Relaxed point defects in SmNi2Si2 (I4/mmm)

Each is one defect in a periodic cell, named by the atoms that it adds and removes. Nearby atoms may have rearranged, and its site needn't be the most stable one. Unless it was free, the lattice is the bulk crystal's, which may come from another functional.

One interstitial H atom (HNi4Si4Sm2), relaxed in PBEsol with the lattice free:
11
Lattice="2.0101 -2.004 -4.7334 -2.0115 1.9916 -4.7288 4.0137 3.9876 0.0058" pbc="T T T"
Si 2.002 2.026 -8.275
Si -0.001 -0.007 -6.025
Sm 2.044 1.968 -4.813
H -0.002 2.189 -3.972
Si 4.015 3.931 -3.547
Ni 2.004 0 -2.432
Ni -0.003 1.973 -2.426
Ni 4.018 1.983 -2.385
Ni 2.007 3.998 -2.444
Si 2.007 1.996 -1.302
Sm 3.976 3.985 -0.079
